Relaxed structures: Fm-3m PbF2(111) on Fm-3m BaF2(111)

1 cell of PbF2(111) on 1 of BaF2(111), with [01-1] along [10-1]; the film is strained by +4.4% and +4.4% in the plane and −4.5% along its normal. The learned potential PET-MAD placed the film on the substrate, for up to three pairs of terminations. DFT then relaxed up to 6 Å on each side of the interface, with the rest of the substrate held and the rest of the film rigid, and the same atoms of each slab alone.

The interface (6 Ba, 24 F and 6 Pb atoms), relaxed in r2SCAN+rVV10:
36
Lattice="4.3524 0 0 -2.1762 3.7693 0 0 0 51.84" pbc="T T F"
F 2.177 3.768 6.545
Ba 2.173 1.251 7.37
F -0.001 2.509 8.277
F 2.177 1.258 10.014
Ba -0.005 2.512 10.923
F 0 0 11.825
F 0 2.513 13.601
Ba 0 0 14.49
F 2.176 1.256 15.378
F 0 0 17.155
Ba 2.176 1.256 18.044
F 0 2.513 18.932
F 2.176 1.256 20.709
Ba 0 2.513 21.606
F 0 0.001 22.502
F 0 2.515 24.282
Ba 0.001 0.003 25.179
F 2.177 1.26 26.058
F 0.006 0.004 27.844
Pb 2.174 1.262 28.579
F 0.005 2.516 29.308
F 2.18 1.264 31.069
Pb 0.001 2.519 31.805
F 0.003 0.008 32.558
F 0.001 2.519 34.301
Pb 0 0.008 35.056
F 2.179 1.264 35.809
F 0.001 0.006 37.552
Pb 2.176 1.264 38.307
F 0.003 2.521 39.061
F 2.177 1.262 40.804
Pb -0.009 2.515 41.584
F -0.002 0.006 42.446
F 0.002 2.543 43.974
Pb 2.161 3.75 44.803
F 2.174 1.283 45.224

The strained slab of Fm-3m PbF2(111) alone (12 F and 6 Pb atoms), relaxed in r2SCAN+rVV10:
18
Lattice="4.3524 0 0 -2.1762 3.7693 0 0 0 30.24" pbc="T T F"
F -2.144 3.767 6.628
Pb 2.142 1.285 7.032
F 0.042 2.505 7.842
F 2.184 1.266 9.377
Pb 0.005 2.523 10.23
F 0.008 0.008 10.997
F 0.005 2.519 12.74
Pb 0.005 0.008 13.495
F 2.184 1.265 14.249
F 0.005 0.006 15.992
Pb 2.181 1.264 16.746
F 0.008 2.521 17.5
F 2.181 1.262 19.243
Pb -0.005 2.516 20.023
F 0.003 0.007 20.885
F 0.006 2.543 22.414
Pb 2.166 3.751 23.242
F 2.178 1.284 23.663
